Relaxed structures: Co(0001) on TiO2(110) (rutile structure)

The metal film is strained to fit the substrate, and the learned potential PET-MAD placed it. DFT then relaxed the substrate's upper half and the film's two nearest planes, with the rest of the film rigid.

The substrate's slab alone (36 O and 18 Ti atoms), relaxed in r2SCAN+rVV10:
54
Lattice="-6.4818 0 0 0 -8.8555 0 0 0 27.3182" pbc="T T F"
O -3.239 -8.846 5.5
O -3.239 -5.894 5.5
O -3.239 -2.942 5.5
O -5.279 -7.372 6.556
Ti -3.239 -7.364 6.58
O -1.199 -7.371 6.554
O -5.279 -4.42 6.556
Ti -3.239 -4.412 6.58
O -1.199 -4.42 6.554
O -5.279 -1.468 6.556
Ti -3.239 -1.46 6.58
O -1.199 -1.468 6.554
Ti -6.48 -8.854 6.844
Ti -6.48 -5.902 6.844
Ti -6.48 -2.95 6.844
O -3.239 -8.854 8.021
O -3.239 -5.902 8.021
O -3.239 -2.95 8.021
O 0 -8.854 8.69
O 0 -5.902 8.69
O 0 -2.95 8.69
O -4.509 -7.38 9.963
O -1.972 -7.38 9.963
Ti 0 -7.38 9.963
Ti -3.241 -5.904 9.963
O -4.509 -4.428 9.963
O -1.972 -4.428 9.963
Ti 0 -4.428 9.963
Ti -3.241 -2.952 9.963
O -4.509 -1.476 9.963
O -1.972 -1.476 9.963
Ti 0 -1.476 9.963
Ti -3.241 0 9.963
O 0 -8.854 11.236
O 0 -5.902 11.236
O 0 -2.95 11.236
O -3.24 -5.909 11.905
O -3.24 -2.957 11.905
O -3.24 -0.005 11.905
Ti -6.481 -8.852 13.083
Ti -6.481 -5.9 13.083
Ti -6.481 -2.948 13.083
Ti -3.24 -7.361 13.347
Ti -3.24 -4.409 13.347
Ti -3.24 -1.457 13.347
O -5.279 -7.376 13.37
O -1.2 -7.376 13.371
O -5.279 -4.425 13.37
O -1.2 -4.425 13.371
O -5.279 -1.473 13.37
O -1.2 -1.473 13.371
O -3.24 -8.849 14.428
O -3.24 -5.897 14.428
O -3.24 -2.945 14.428

The strained film alone (44 Co atoms), relaxed in r2SCAN+rVV10:
44
Lattice="-6.4818 0 0 0 -8.8555 0 0 0 27.3182" pbc="T T F"
Co -4.913 -8.563 16.559
Co -2.556 -7.758 16.559
Co -0.199 -6.953 16.559
Co -4.324 -6.148 16.559
Co -1.966 -5.343 16.559
Co -6.091 -4.538 16.559
Co -3.734 -3.733 16.559
Co -1.377 -2.928 16.559
Co -5.502 -2.123 16.559
Co -3.145 -1.318 16.559
Co -0.788 -0.513 16.559
Co -6.315 -8.332 18.491
Co -3.958 -7.527 18.491
Co -1.601 -6.722 18.491
Co -5.726 -5.917 18.491
Co -3.368 -5.112 18.491
Co -1.011 -4.307 18.491
Co -5.136 -3.502 18.491
Co -2.779 -2.697 18.491
Co -0.422 -1.892 18.491
Co -4.547 -1.087 18.491
Co -2.19 -0.282 18.491
Co -4.914 -8.561 20.539
Co -2.557 -7.756 20.539
Co -0.2 -6.951 20.539
Co -4.325 -6.146 20.539
Co -1.968 -5.341 20.539
Co -6.093 -4.536 20.539
Co -3.736 -3.731 20.539
Co -1.379 -2.926 20.539
Co -5.503 -2.121 20.539
Co -3.146 -1.316 20.539
Co -0.789 -0.511 20.539
Co -6.289 -8.293 22.542
Co -3.932 -7.488 22.542
Co -1.575 -6.683 22.542
Co -5.7 -5.878 22.542
Co -3.343 -5.073 22.542
Co -0.986 -4.268 22.542
Co -5.111 -3.463 22.542
Co -2.754 -2.657 22.542
Co -0.397 -1.852 22.542
Co -4.521 -1.047 22.542
Co -2.164 -0.242 22.542
